Relaxed structures from a DFT study of the bcc W(110) / 7 Cl atoms per nm² / fcc Cu(111) junction

They can include metastable forms and reference structures, such as a clean host or a free molecule. Learned potentials proposed many of the starting structures, and made any amorphous part.

The stack (Cl7Cu93W70), relaxed in r2SCAN under constraints:
170
Lattice="8.8609 0 0 -2.2152 11.2346 0 0 0 35" pbc="T T F"
W 2.215 0 6.5
W 6.646 0 6.5
W 0 1.605 6.5
W 4.43 1.605 6.5
W 2.215 3.21 6.5
W 6.646 3.21 6.5
W 0 4.815 6.5
W 4.43 4.815 6.5
W 2.215 6.42 6.5
W 6.646 6.42 6.5
W 0 8.025 6.5
W 4.43 8.025 6.5
W 2.215 9.63 6.5
W 6.646 9.63 6.5
W 0 0 8.741
W 4.43 0 8.741
W 2.215 1.605 8.741
W 6.646 1.605 8.741
W 0 3.21 8.741
W 4.43 3.21 8.741
W 2.215 4.815 8.741
W 6.646 4.815 8.741
W 0 6.42 8.741
W 4.43 6.42 8.741
W 2.215 8.025 8.741
W 6.646 8.025 8.741
W 0 9.63 8.741
W 4.43 9.63 8.741
W -0.002 1.603 10.973
W 4.433 1.603 10.972
W 2.214 3.216 10.977
W 6.646 3.214 10.975
W -0.001 4.821 10.981
W 4.429 4.822 10.984
W 2.216 6.427 10.994
W 6.643 6.425 10.995
W -0.003 8.024 10.995
W 4.432 8.025 10.998
W 2.216 9.624 10.996
W 6.643 9.624 10.991
W 0 11.229 10.979
W 4.431 11.229 10.983
W 0.006 0 13.21
W 4.434 0 13.211
W 2.22 1.602 13.182
W 6.648 1.602 13.195
W -0.006 3.214 13.201
W 4.441 3.212 13.197
W 2.213 4.82 13.218
W 6.653 4.813 13.218
W 0 6.417 13.239
W 2.217 8.026 13.249
W -0.002 9.634 13.235
W 4.433 6.43 13.262
W 6.645 8.026 13.257
W 4.44 9.62 13.258
W 2.211 0.016 15.425
W 6.671 0.027 15.42
W 0.027 1.6 15.38
W 4.45 1.632 15.386
W 2.237 3.194 15.379
W 6.648 3.232 15.437
W 4.455 4.799 15.424
W 0.072 8.024 15.441
W -0.008 4.788 15.465
W 2.213 6.373 15.511
W 6.695 6.408 15.471
W 4.358 8.034 15.513
W 6.69 9.64 15.49
W 2.225 9.688 15.488
Cl 6.078 7.998 17.26
Cu 8.679 0.233 17.531
Cu 4.206 0.272 17.514
Cu 6.45 1.642 17.494
Cu 2.036 1.69 17.475
Cu -0.199 3.011 17.515
Cu 4.278 3.157 17.485
Cu 1.981 4.474 17.495
Cu 3.927 6.058 17.534
Cu 0.166 6.374 17.482
Cu 2.209 8.073 17.473
Cu 0.23 9.744 17.466
Cu 6.605 4.577 17.607
Cu 4.007 10.05 17.58
Cl 7.573 6.163 19.267
Cl -1.091 9.806 19.327
Cu 4.765 1.629 19.55
Cu 2.573 0.42 19.574
Cu 6.998 0.418 19.582
Cu 0.348 1.665 19.586
Cu 2.62 2.864 19.575
Cu 7.032 2.869 19.589
Cu 4.915 4.067 19.665
Cl 1.461 4.87 19.676
Cl 4.419 6.289 19.708
Cl 1.602 8.05 19.708
Cl 4.732 9.285 19.736
Cu 2.448 10.36 19.653
Cu 3.998 0.412 21.712
Cu 1.789 1.65 21.697
Cu 6.225 1.66 21.684
Cu -0.43 2.881 21.728
Cu 4.02 2.884 21.728
Cu 8.434 0.451 21.756
Cu 1.803 4.122 21.84
Cu 6.248 4.101 21.789
Cu -0.462 5.384 21.765
Cu 6.247 6.638 21.843
Cu -0.444 10.403 21.761
Cu 3.988 10.436 21.819
Cu 4.036 5.362 21.861
Cu 1.773 6.653 21.86
Cu -0.457 7.893 21.864
Cu 4.013 7.889 21.906
Cu 1.773 9.17 21.856
Cu 6.225 9.152 21.865
Cu 2.56 0.409 23.814
Cu 6.99 0.419 23.834
Cu 4.781 1.646 23.819
Cu 0.36 1.663 23.832
Cu 2.568 2.887 23.828
Cu 6.993 2.883 23.845
Cu 0.328 4.138 23.829
Cu 6.979 5.377 23.846
Cu -1.878 10.417 23.836
Cu 2.545 10.401 23.848
Cu 4.774 4.128 23.851
Cu 2.554 5.391 23.857
Cu 0.326 6.631 23.855
Cu 4.772 6.635 23.878
Cu 2.543 7.897 23.874
Cu 6.968 7.897 23.867
Cu 0.321 9.153 23.86
Cu 4.755 9.161 23.876
Cu 1.102 0.394 25.904
Cu 5.533 0.394 25.904
Cu 3.318 1.642 25.904
Cu 7.748 1.642 25.904
Cu 1.102 2.891 25.904
Cu 5.533 2.891 25.904
Cu 3.318 4.139 25.904
Cu 7.748 4.139 25.904
Cu 1.102 5.387 25.904
Cu 5.533 5.387 25.904
Cu -1.113 6.635 25.904
Cu 3.318 6.635 25.904
Cu 1.102 7.884 25.904
Cu 5.533 7.884 25.904
Cu -1.113 9.132 25.904
Cu 3.318 9.132 25.904
Cu 1.102 10.38 25.904
Cu 5.533 10.38 25.904
Cu 4.085 0.394 27.969
Cu 8.515 0.394 27.969
Cu 1.869 1.642 27.969
Cu 6.3 1.642 27.969
Cu -0.346 2.891 27.969
Cu 4.085 2.891 27.969
Cu 1.869 4.139 27.969
Cu 6.3 4.139 27.969
Cu -0.346 5.387 27.969
Cu 4.085 5.387 27.969
Cu 1.869 6.635 27.969
Cu 6.3 6.635 27.969
Cu -0.346 7.884 27.969
Cu 4.085 7.884 27.969
Cu 1.869 9.132 27.969
Cu 6.3 9.132 27.969
Cu -0.346 10.38 27.969
Cu 4.085 10.38 27.969

The stack (Cl7Cu91W70), relaxed in r2SCAN under constraints:
168
Lattice="8.8609 0 0 -2.2152 11.2346 0 0 0 35" pbc="T T F"
W 2.215 0 6.5
W 6.646 0 6.5
W 0 1.605 6.5
W 4.43 1.605 6.5
W 2.215 3.21 6.5
W 6.646 3.21 6.5
W 0 4.815 6.5
W 4.43 4.815 6.5
W 2.215 6.42 6.5
W 6.646 6.42 6.5
W 0 8.025 6.5
W 4.43 8.025 6.5
W 2.215 9.63 6.5
W 6.646 9.63 6.5
W 0 0 8.741
W 4.43 0 8.741
W 2.215 1.605 8.741
W 6.646 1.605 8.741
W 0 3.21 8.741
W 4.43 3.21 8.741
W 2.215 4.815 8.741
W 6.646 4.815 8.741
W 0 6.42 8.741
W 4.43 6.42 8.741
W 2.215 8.025 8.741
W 6.646 8.025 8.741
W 0 9.63 8.741
W 4.43 9.63 8.741
W 2.22 0 10.986
W 6.641 0 10.993
W -0.003 1.606 10.993
W 4.432 1.602 10.994
W 2.214 3.206 10.984
W 6.647 3.209 10.989
W 0 4.813 10.985
W 4.433 4.811 10.986
W 2.216 6.422 10.978
W 6.649 6.42 10.975
W 0.001 8.024 10.98
W 4.429 8.025 10.974
W 2.216 9.631 10.993
W 6.644 9.633 10.987
W 2.217 1.599 13.229
W 6.637 1.605 13.245
W 0.001 3.212 13.23
W 4.42 3.21 13.221
W 2.203 4.83 13.212
W 6.653 4.804 13.234
W 0.006 6.416 13.216
W 4.424 6.428 13.196
W 2.213 8.04 13.223
W 6.641 8.012 13.196
W 0.003 9.624 13.229
W 4.422 9.637 13.238
W -2.205 11.222 13.213
W 4.416 0.003 13.264
W -0.055 1.61 15.43
W 2.246 3.213 15.386
W 6.569 3.225 15.437
W 4.434 4.825 15.421
W 2.191 6.382 15.426
W 6.65 6.44 15.39
W 0.017 8.05 15.404
W 4.409 7.996 15.402
W 6.626 9.614 15.435
W 4.492 11.214 15.414
W 4.454 1.599 15.511
W 0.017 4.782 15.517
W 2.19 9.643 15.533
W -0.098 11.223 15.463
Cl 2.672 1.628 17.224
Cl 8.162 3.11 17.327
Cl 5.316 0.121 17.415
Cu 2.36 5.008 17.548
Cu 4.512 6.423 17.503
Cu 0.127 6.551 17.498
Cu 2.343 7.895 17.519
Cu 6.801 7.97 17.499
Cu 4.799 3.684 17.586
Cu 6.756 5.267 17.596
Cu 4.614 9.21 17.584
Cu 0.122 9.393 17.557
Cu 6.683 10.844 17.579
Cl 8.323 0.99 19.383
Cl 1.842 3.439 19.378
Cu 0.86 7.828 19.547
Cl 5.232 2.684 19.605
Cu 5.262 5.267 19.608
Cu 0.771 5.388 19.592
Cu 3.057 6.512 19.559
Cu 7.486 6.539 19.575
Cu 5.283 7.744 19.55
Cu -1.338 9.045 19.582
Cu 3.096 8.99 19.649
Cu 5.299 10.155 19.729
Cl 2.652 0.042 19.804
Cu -0.548 7.721 21.64
Cu 3.94 0.216 21.734
Cu 8.324 0.244 21.729
Cu 3.907 2.76 21.729
Cu 1.669 3.994 21.68
Cu 6.129 4.002 21.7
Cu -0.575 5.24 21.663
Cu 3.875 5.274 21.695
Cu 1.654 6.497 21.661
Cu 6.082 6.468 21.656
Cu 3.879 7.728 21.667
Cu 6.116 8.944 21.702
Cu 1.679 8.95 21.692
Cu -0.551 10.188 21.711
Cu 3.88 10.201 21.727
Cu 1.699 1.484 21.76
Cu 6.12 1.464 21.751
Cu -0.536 2.75 21.773
Cu 2.452 2.743 23.742
Cu 2.437 5.236 23.738
Cu 6.873 5.231 23.744
Cu 0.226 6.482 23.747
Cu 6.878 7.707 23.75
Cu 0.23 8.959 23.747
Cu -1.984 10.217 23.749
Cu 2.445 0.22 23.772
Cu 6.876 0.228 23.766
Cu 0.238 1.48 23.764
Cu 4.652 1.478 23.758
Cu 6.868 2.737 23.764
Cu 0.237 3.997 23.752
Cu 4.657 3.996 23.752
Cu 4.663 6.489 23.758
Cu 2.448 7.719 23.759
Cu 4.666 8.956 23.767
Cu 2.439 10.211 23.764
Cu 0.998 0.221 25.812
Cu 5.428 0.221 25.812
Cu 3.213 1.469 25.812
Cu 7.644 1.469 25.812
Cu 0.998 2.717 25.812
Cu 5.429 2.717 25.812
Cu 3.213 3.965 25.812
Cu 7.644 3.965 25.812
Cu 0.998 5.214 25.812
Cu 5.428 5.214 25.812
Cu -1.217 6.462 25.812
Cu 3.213 6.462 25.812
Cu 0.998 7.71 25.812
Cu 5.428 7.71 25.812
Cu -1.217 8.959 25.812
Cu 3.213 8.959 25.812
Cu 0.998 10.207 25.812
Cu 5.428 10.207 25.812
Cu 3.98 0.221 27.877
Cu 8.411 0.221 27.877
Cu 1.765 1.469 27.877
Cu 6.195 1.469 27.877
Cu -0.45 2.717 27.877
Cu 3.98 2.717 27.877
Cu 1.765 3.965 27.877
Cu 6.195 3.965 27.877
Cu -0.45 5.214 27.877
Cu 3.98 5.214 27.877
Cu 1.765 6.462 27.877
Cu 6.195 6.462 27.877
Cu -0.45 7.71 27.877
Cu 3.98 7.71 27.877
Cu 1.765 8.959 27.877
Cu 6.195 8.959 27.877
Cu -0.45 10.207 27.877
Cu 3.98 10.207 27.877

The stack (Cl7Cu93W70), relaxed in r2SCAN under constraints:
170
Lattice="8.8609 0 0 -2.2152 11.2346 0 0 0 35" pbc="T T F"
W 2.215 0 6.5
W 6.646 0 6.5
W 0 1.605 6.5
W 4.43 1.605 6.5
W 2.215 3.21 6.5
W 6.646 3.21 6.5
W 0 4.815 6.5
W 4.43 4.815 6.5
W 2.215 6.42 6.5
W 6.646 6.42 6.5
W 0 8.025 6.5
W 4.43 8.025 6.5
W 2.215 9.63 6.5
W 6.646 9.63 6.5
W 0 0 8.741
W 4.43 0 8.741
W 2.215 1.605 8.741
W 6.646 1.605 8.741
W 0 3.21 8.741
W 4.43 3.21 8.741
W 2.215 4.815 8.741
W 6.646 4.815 8.741
W 0 6.42 8.741
W 4.43 6.42 8.741
W 2.215 8.025 8.741
W 6.646 8.025 8.741
W 0 9.63 8.741
W 4.43 9.63 8.741
W -0.001 1.603 10.984
W 4.434 1.601 10.98
W 2.216 3.208 10.978
W 6.648 3.207 10.973
W 0.002 4.817 10.974
W 4.429 4.813 10.975
W 2.218 6.423 10.984
W 6.64 6.423 10.986
W -0.002 8.03 10.988
W 4.43 8.027 10.994
W 2.216 9.629 10.995
W 6.643 9.631 10.997
W -0.002 11.231 10.99
W 4.432 11.232 10.996
W 4.423 0.013 13.232
W 2.224 1.607 13.208
W 6.64 1.604 13.226
W -0.007 3.2 13.196
W 4.437 3.219 13.194
W 2.207 4.818 13.213
W 6.65 4.806 13.199
W 0.005 6.402 13.208
W 4.422 6.43 13.24
W 2.207 8.022 13.231
W 6.652 8.031 13.231
W -0.009 9.638 13.237
W 4.434 9.635 13.252
W -2.21 11.224 13.259
W 0.012 1.658 15.407
W 2.207 3.219 15.375
W 6.65 3.222 15.407
W 0.02 4.833 15.435
W 4.426 4.786 15.405
W 6.637 6.38 15.438
W -0.057 7.98 15.387
W 4.487 7.976 15.406
W 2.234 9.638 15.408
W 2.23 0.047 15.51
W 4.43 1.609 15.451
W 2.185 6.432 15.515
W 6.622 9.645 15.522
W 4.398 11.233 15.479
Cl -0.352 9.541 17.228
Cl 2.868 8.139 17.267
Cu 4.438 3.234 17.531
Cu -0.013 3.293 17.537
Cu 2.197 4.645 17.522
Cu 6.669 4.726 17.538
Cu 4.403 0.415 17.623
Cu 2.279 1.856 17.567
Cu 6.625 1.905 17.567
Cu 4.409 5.892 17.646
Cu -0.081 6.16 17.579
Cl 5.29 10.256 17.621
Cu 6.383 7.388 17.67
Cu 0.101 0.793 17.802
Cl 0.555 7.548 19.37
Cl 2.424 10.258 19.469
Cu 1.522 3.267 19.603
Cu 5.957 3.328 19.608
Cu 3.748 4.529 19.638
Cu -0.697 4.604 19.632
Cl 5.049 7.9 19.601
Cu 3.733 2.033 19.655
Cu 8.13 2.101 19.714
Cu 1.607 5.65 19.706
Cu 5.974 5.769 19.693
Cu 1.537 0.891 19.81
Cu 5.964 0.892 19.766
Cl -1.323 9.932 19.949
Cu 2.956 3.378 21.733
Cu 7.37 0.911 21.821
Cu 5.164 2.148 21.775
Cu 0.725 2.155 21.803
Cu 7.383 3.396 21.756
Cu 0.731 4.608 21.771
Cu 5.171 4.617 21.757
Cu 2.967 5.845 21.79
Cu 7.39 5.854 21.793
Cu 0.749 7.117 21.79
Cu 5.177 7.116 21.84
Cu 2.952 10.871 21.841
Cu 2.964 0.93 21.864
Cu 2.949 8.349 21.918
Cu -1.465 8.364 21.907
Cu 0.763 9.645 21.915
Cu 5.142 9.643 21.91
Cu -1.502 10.928 21.964
Cu -0.036 0.915 23.906
Cu 4.412 0.902 23.886
Cu 2.177 2.161 23.886
Cu 6.608 2.165 23.876
Cu -0.04 3.398 23.871
Cu 4.394 3.39 23.856
Cu 2.181 4.617 23.863
Cu 6.607 4.626 23.871
Cu -0.025 5.876 23.858
Cu 4.403 5.873 23.864
Cu 2.185 7.104 23.879
Cu 6.626 7.117 23.877
Cu -0.012 8.367 23.893
Cu 4.415 8.366 23.906
Cu 2.199 9.634 23.906
Cu 6.619 9.626 23.927
Cu -0.014 10.893 23.921
Cu 4.405 10.893 23.889
Cu 1.423 0.902 25.943
Cu 5.853 0.902 25.943
Cu 3.638 2.15 25.943
Cu 8.069 2.15 25.943
Cu 1.423 3.399 25.943
Cu 5.853 3.399 25.943
Cu -0.792 4.647 25.943
Cu 3.638 4.647 25.943
Cu 1.423 5.895 25.943
Cu 5.853 5.895 25.943
Cu -0.792 7.144 25.943
Cu 3.638 7.144 25.943
Cu 1.423 8.392 25.943
Cu 5.853 8.392 25.943
Cu -0.792 9.64 25.943
Cu 3.638 9.64 25.943
Cu 1.423 10.888 25.943
Cu 5.853 10.888 25.943
Cu 2.871 0.902 28.008
Cu 7.302 0.902 28.008
Cu 0.656 2.15 28.008
Cu 5.087 2.15 28.008
Cu 2.871 3.399 28.008
Cu 7.302 3.399 28.008
Cu 0.656 4.647 28.008
Cu 5.087 4.647 28.008
Cu 2.871 5.895 28.008
Cu 7.302 5.895 28.008
Cu 0.656 7.144 28.008
Cu 5.087 7.144 28.008
Cu -1.559 8.392 28.008
Cu 2.871 8.392 28.008
Cu 0.656 9.64 28.008
Cu 5.087 9.64 28.008
Cu -1.559 10.888 28.008
Cu 2.871 10.888 28.008

The stack (Cl7Cu92W70), relaxed in r2SCAN under constraints:
169
Lattice="8.8609 0 0 -2.2152 11.2346 0 0 0 35" pbc="T T F"
W 2.215 0 6.5
W 6.646 0 6.5
W 0 1.605 6.5
W 4.43 1.605 6.5
W 2.215 3.21 6.5
W 6.646 3.21 6.5
W 0 4.815 6.5
W 4.43 4.815 6.5
W 2.215 6.42 6.5
W 6.646 6.42 6.5
W 0 8.025 6.5
W 4.43 8.025 6.5
W 2.215 9.63 6.5
W 6.646 9.63 6.5
W 0 0 8.741
W 4.43 0 8.741
W 2.215 1.605 8.741
W 6.646 1.605 8.741
W 0 3.21 8.741
W 4.43 3.21 8.741
W 2.215 4.815 8.741
W 6.646 4.815 8.741
W 0 6.42 8.741
W 4.43 6.42 8.741
W 2.215 8.025 8.741
W 6.646 8.025 8.741
W 0 9.63 8.741
W 4.43 9.63 8.741
W 0.003 1.6 10.98
W 4.425 1.602 10.982
W 2.215 3.209 10.977
W 6.643 3.207 10.972
W 0 4.814 10.972
W 4.43 4.817 10.977
W 2.214 6.424 10.986
W 6.65 6.424 10.985
W 0.005 8.03 10.995
W 4.427 8.028 10.989
W 2.218 9.631 11
W 6.644 9.63 10.994
W 0.001 11.233 10.992
W 4.431 11.23 10.992
W 2.224 1.6 13.227
W 6.652 1.612 13.204
W 0.011 3.209 13.192
W 4.436 3.208 13.194
W 2.229 4.822 13.213
W 6.648 4.807 13.194
W 0.011 6.425 13.226
W 4.431 6.416 13.226
W 6.632 8.026 13.215
W 0.002 9.635 13.243
W -2.209 11.233 13.241
W 2.226 11.233 13.249
W 2.235 8.03 13.257
W 4.438 9.632 13.251
W 0.001 1.624 15.434
W 4.445 1.62 15.444
W 2.232 3.221 15.385
W 6.671 3.215 15.386
W 0.033 4.789 15.391
W 4.421 4.832 15.435
W 6.663 6.379 15.432
W -0.058 7.973 15.36
W 2.283 0.003 15.485
W 6.695 0.047 15.472
W 2.256 6.432 15.507
W 4.553 8.015 15.466
W 2.207 9.622 15.484
W 6.702 9.653 15.475
Cl 3.926 9.655 17.212
Cl 1.352 8.012 17.329
Cu 1.955 1.904 17.545
Cu 6.352 1.941 17.55
Cu -0.201 3.261 17.519
Cu 4.222 3.261 17.518
Cu 2.035 4.679 17.504
Cu 6.448 4.723 17.514
Cu -0.247 5.984 17.581
Cu 4.325 6.163 17.588
Cu 6.549 7.525 17.589
Cl -1.016 10.26 17.565
Cu 4.124 0.538 17.67
Cu 8.415 0.728 17.83
Cl 3.831 7.675 19.43
Cl 1.578 10.2 19.489
Cu 4.955 2.123 19.625
Cu 2.719 3.354 19.57
Cu 7.17 3.364 19.571
Cu 4.973 4.6 19.582
Cu 0.503 4.666 19.577
Cu 2.715 5.744 19.639
Cu 7.146 5.877 19.622
Cl 5.022 11.024 19.647
Cu 2.72 0.962 19.735
Cu 0.537 2.143 19.67
Cl 7.149 8.306 19.746
Cu 5.784 0.914 21.749
Cu 3.572 2.141 21.737
Cu 7.994 2.172 21.734
Cu 1.338 3.388 21.696
Cu 5.764 3.367 21.672
Cu -0.886 4.619 21.663
Cu 3.552 4.611 21.71
Cu 5.771 5.819 21.748
Cu 1.328 5.86 21.702
Cu 3.563 7.112 21.741
Cu 1.34 0.913 21.767
Cu -0.836 7.08 21.766
Cu 1.359 8.344 21.831
Cu 5.796 8.347 21.804
Cu -0.839 9.641 21.818
Cu 3.586 9.617 21.844
Cu 1.368 10.863 21.774
Cu 5.815 10.888 21.786
Cu 2.809 0.885 23.809
Cu 7.237 0.894 23.808
Cu 0.577 2.143 23.812
Cu 5.015 2.138 23.796
Cu 2.784 3.377 23.799
Cu 7.215 3.384 23.795
Cu 0.572 4.617 23.791
Cu 4.998 4.612 23.799
Cu 2.796 5.867 23.785
Cu 7.228 5.861 23.798
Cu 0.585 7.106 23.807
Cu 5.02 7.11 23.794
Cu -1.614 8.36 23.823
Cu 2.817 8.36 23.824
Cu 0.597 9.623 23.824
Cu 5.041 9.618 23.816
Cu -1.628 10.879 23.807
Cu 2.811 10.879 23.813
Cu 4.251 0.889 25.862
Cu 8.681 0.889 25.862
Cu 2.036 2.137 25.862
Cu 6.466 2.137 25.862
Cu -0.18 3.385 25.862
Cu 4.251 3.385 25.862
Cu 2.036 4.633 25.862
Cu 6.466 4.633 25.862
Cu -0.18 5.882 25.862
Cu 4.251 5.882 25.862
Cu 2.036 7.13 25.862
Cu 6.466 7.13 25.862
Cu -0.18 8.378 25.862
Cu 4.251 8.378 25.862
Cu 2.036 9.627 25.862
Cu 6.466 9.627 25.862
Cu -0.18 10.875 25.862
Cu 4.251 10.875 25.862
Cu 1.269 0.889 27.927
Cu 5.699 0.889 27.927
Cu 3.484 2.137 27.927
Cu 7.914 2.137 27.927
Cu 1.269 3.385 27.927
Cu 5.699 3.385 27.927
Cu 3.484 4.633 27.927
Cu 7.914 4.633 27.927
Cu 1.269 5.882 27.927
Cu 5.699 5.882 27.927
Cu -0.946 7.13 27.927
Cu 3.484 7.13 27.927
Cu 1.269 8.378 27.927
Cu 5.699 8.378 27.927
Cu -0.946 9.627 27.927
Cu 3.484 9.627 27.927
Cu 1.269 10.875 27.927
Cu 5.699 10.875 27.927

The stack (Cl7Cu91W70), relaxed in r2SCAN under constraints:
168
Lattice="8.8609 0 0 -2.2152 11.2346 0 0 0 35" pbc="T T F"
W 2.215 0 6.5
W 6.646 0 6.5
W 0 1.605 6.5
W 4.43 1.605 6.5
W 2.215 3.21 6.5
W 6.646 3.21 6.5
W 0 4.815 6.5
W 4.43 4.815 6.5
W 2.215 6.42 6.5
W 6.646 6.42 6.5
W 0 8.025 6.5
W 4.43 8.025 6.5
W 2.215 9.63 6.5
W 6.646 9.63 6.5
W 0 0 8.741
W 4.43 0 8.741
W 2.215 1.605 8.741
W 6.646 1.605 8.741
W 0 3.21 8.741
W 4.43 3.21 8.741
W 2.215 4.815 8.741
W 6.646 4.815 8.741
W 0 6.42 8.741
W 4.43 6.42 8.741
W 2.215 8.025 8.741
W 6.646 8.025 8.741
W 0 9.63 8.741
W 4.43 9.63 8.741
W 2.216 0.004 10.985
W 6.645 0.001 10.989
W -0.001 1.607 10.996
W 4.434 1.603 10.994
W 2.213 3.207 10.988
W 6.649 3.208 10.995
W 0 4.812 10.989
W 4.434 4.812 10.987
W 2.213 6.417 10.978
W 6.649 6.42 10.974
W 0.001 8.023 10.979
W 4.426 8.026 10.975
W 2.217 9.631 10.985
W 6.641 9.634 10.979
W 0.007 -0.001 13.231
W 4.433 0.003 13.232
W 2.222 1.605 13.234
W 6.652 1.602 13.249
W 4.417 3.213 13.214
W 2.211 4.821 13.226
W 6.658 4.81 13.23
W 0.012 6.409 13.222
W 4.431 6.434 13.193
W 2.22 8.044 13.222
W 6.647 8.018 13.192
W 0.001 9.615 13.195
W 4.438 9.64 13.228
W 0.018 3.203 13.259
W 6.584 3.243 15.378
W 4.45 4.855 15.414
W 2.203 6.374 15.431
W 6.673 6.456 15.396
W 0.023 8.036 15.398
W 4.427 8.02 15.397
W 6.642 9.632 15.43
W 0.013 11.192 15.397
W -0.001 1.607 15.507
W 4.482 1.568 15.475
W 2.33 3.215 15.457
W 0.033 4.794 15.519
W 2.197 9.63 15.453
W 4.495 11.231 15.472
Cl 1.821 1.511 17.229
Cl 8.011 3.169 17.334
Cu 4.407 3.591 17.499
Cu -0.129 6.545 17.503
Cu 4.247 6.488 17.493
Cu 2.068 7.953 17.483
Cu 6.53 8.01 17.501
Cu 4.253 9.327 17.546
Cu -0.1 9.391 17.546
Cl 5.437 0.599 17.555
Cu 2.151 5.024 17.583
Cu 6.419 5.254 17.573
Cu 6.422 10.699 17.672
Cl 8.247 1.01 19.445
Cl 1.692 3.49 19.443
Cu 2.705 6.618 19.543
Cu 4.919 7.833 19.525
Cu 0.503 7.883 19.534
Cl 5.169 3.016 19.598
Cu 0.48 5.399 19.635
Cu 4.915 5.361 19.602
Cu 7.159 6.583 19.552
Cu -1.662 9.114 19.601
Cu 2.736 9.101 19.59
Cl 3.139 0.268 19.832
Cu 4.977 10.253 19.759
Cu 1.917 7.846 21.646
Cu 6.356 7.853 21.642
Cu 1.872 0.353 21.747
Cu -0.315 1.603 21.733
Cu 4.14 1.609 21.732
Cu 1.897 2.896 21.739
Cu -0.325 4.145 21.739
Cu 1.941 5.399 21.721
Cu 6.374 5.385 21.683
Cu -0.29 6.609 21.652
Cu 4.148 6.593 21.656
Cu -0.291 9.073 21.696
Cu 4.126 9.075 21.703
Cu 1.947 10.312 21.67
Cu 6.347 0.317 21.787
Cu 6.369 2.859 21.765
Cu 4.139 4.132 21.753
Cu 6.373 10.29 21.789
Cu 2.68 9.094 23.749
Cu 0.477 0.355 23.771
Cu 4.885 0.353 23.773
Cu 2.676 1.618 23.757
Cu 7.111 1.603 23.779
Cu 4.886 2.848 23.77
Cu 0.46 2.858 23.757
Cu 2.686 4.114 23.768
Cu 7.107 4.111 23.77
Cu 0.482 5.365 23.771
Cu 4.915 5.358 23.767
Cu 2.707 6.614 23.76
Cu 7.13 6.607 23.757
Cu 0.483 7.842 23.756
Cu 4.913 7.844 23.754
Cu -1.727 9.076 23.783
Cu 0.477 10.336 23.764
Cu 4.904 10.329 23.802
Cu 3.454 0.349 25.824
Cu 7.885 0.349 25.824
Cu 1.239 1.597 25.824
Cu 5.669 1.597 25.824
Cu 3.454 2.845 25.824
Cu 7.885 2.845 25.824
Cu 1.239 4.093 25.824
Cu 5.669 4.093 25.824
Cu -0.976 5.342 25.824
Cu 3.454 5.342 25.824
Cu 1.239 6.59 25.824
Cu 5.669 6.59 25.824
Cu -0.976 7.838 25.824
Cu 3.454 7.838 25.824
Cu 1.239 9.087 25.824
Cu 5.669 9.087 25.824
Cu -0.976 10.335 25.824
Cu 3.454 10.335 25.824
Cu 2.006 0.349 27.889
Cu 6.436 0.349 27.889
Cu -0.209 1.597 27.889
Cu 4.221 1.597 27.889
Cu 2.006 2.845 27.889
Cu 6.436 2.845 27.889
Cu -0.209 4.093 27.889
Cu 4.221 4.093 27.889
Cu 2.006 5.342 27.889
Cu 6.436 5.342 27.889
Cu -0.209 6.59 27.889
Cu 4.221 6.59 27.889
Cu 2.006 7.838 27.889
Cu 6.436 7.838 27.889
Cu -0.209 9.087 27.889
Cu 4.221 9.087 27.889
Cu 2.006 10.335 27.889
Cu 6.436 10.335 27.889
